Relaxed structures: TaNi6In

In TaNi6In, every In atom was replaced by Ga, Cd or Sn. Each began in the structure of TaNi6In, and the atoms and the lattice relaxed within its symmetry.

TaNi6In (P4/mmm), relaxed in rev-vdW-DF2 (VASP):
{"group": "P4/mmm", "cell": {"a": 3.678, "c": 7.357}, "sites": [["In", "1b", 0, 0, 0.5], ["Ni", "1c", 0.5, 0.5, 0], ["Ni", "1d", 0.5, 0.5, 0.5], ["Ni", "4i", 0, 0.5, 0.24], ["Ta", "1a", 0, 0, 0]]}

TaNi6Ga (P4/mmm), relaxed in rev-vdW-DF2 (VASP):
{"group": "P4/mmm", "cell": {"a": 3.614, "c": 7.151}, "sites": [["Ga", "1b", 0, 0, 0.5], ["Ni", "1c", 0.5, 0.5, 0], ["Ni", "1d", 0.5, 0.5, 0.5], ["Ni", "4i", 0, 0.5, 0.2528], ["Ta", "1a", 0, 0, 0]]}

TaNi6Cd (P4/mmm), relaxed in rev-vdW-DF2 (VASP):
{"group": "P4/mmm", "cell": {"a": 3.676, "c": 7.343}, "sites": [["Cd", "1b", 0, 0, 0.5], ["Ni", "1c", 0.5, 0.5, 0], ["Ni", "1d", 0.5, 0.5, 0.5], ["Ni", "4i", 0, 0.5, 0.2401], ["Ta", "1a", 0, 0, 0]]}

TaNi6Sn (P4/mmm), relaxed in PBEsol (our DFT code):
{"group": "P4/mmm", "cell": {"a": 3.653, "c": 7.298}, "sites": [["Ni", "1c", 0.5, 0.5, 0], ["Ni", "1d", 0.5, 0.5, 0.5], ["Ni", "4i", 0, 0.5, 0.2411], ["Sn", "1b", 0, 0, 0.5], ["Ta", "1a", 0, 0, 0]]}

TaNi6Sn (P4/mmm), relaxed in rev-vdW-DF2 (VASP):
{"group": "P4/mmm", "cell": {"a": 3.68, "c": 7.362}, "sites": [["Ni", "1c", 0.5, 0.5, 0], ["Ni", "1d", 0.5, 0.5, 0.5], ["Ni", "4i", 0, 0.5, 0.2405], ["Sn", "1b", 0, 0, 0.5], ["Ta", "1a", 0, 0, 0]]}

TaNi6Cd (P4/mmm), held on the lattice of TaNi6In, relaxed in r2SCAN (our DFT code):
{"group": "P4/mmm", "cell": {"a": 3.662, "c": 7.314}, "sites": [["Cd", "1b", 0, 0, 0.5], ["Ni", "1c", 0.5, 0.5, 0], ["Ni", "1d", 0.5, 0.5, 0.5], ["Ni", "4i", 0, 0.5, 0.2406], ["Ta", "1a", 0, 0, 0]]}

TaNi6Cd (P4/mmm), held on the lattice of TaNi6In, relaxed in PBEsol (our DFT code):
{"group": "P4/mmm", "cell": {"a": 3.65, "c": 7.294}, "sites": [["Cd", "1b", 0, 0, 0.5], ["Ni", "1c", 0.5, 0.5, 0], ["Ni", "1d", 0.5, 0.5, 0.5], ["Ni", "4i", 0, 0.5, 0.241], ["Ta", "1a", 0, 0, 0]]}

TaNi6Cd (P4/mmm), held on the lattice of TaNi6In, relaxed in rev-vdW-DF2 (VASP):
{"group": "P4/mmm", "cell": {"a": 3.678, "c": 7.357}, "sites": [["Cd", "1b", 0, 0, 0.5], ["Ni", "1c", 0.5, 0.5, 0], ["Ni", "1d", 0.5, 0.5, 0.5], ["Ni", "4i", 0, 0.5, 0.2399], ["Ta", "1a", 0, 0, 0]]}
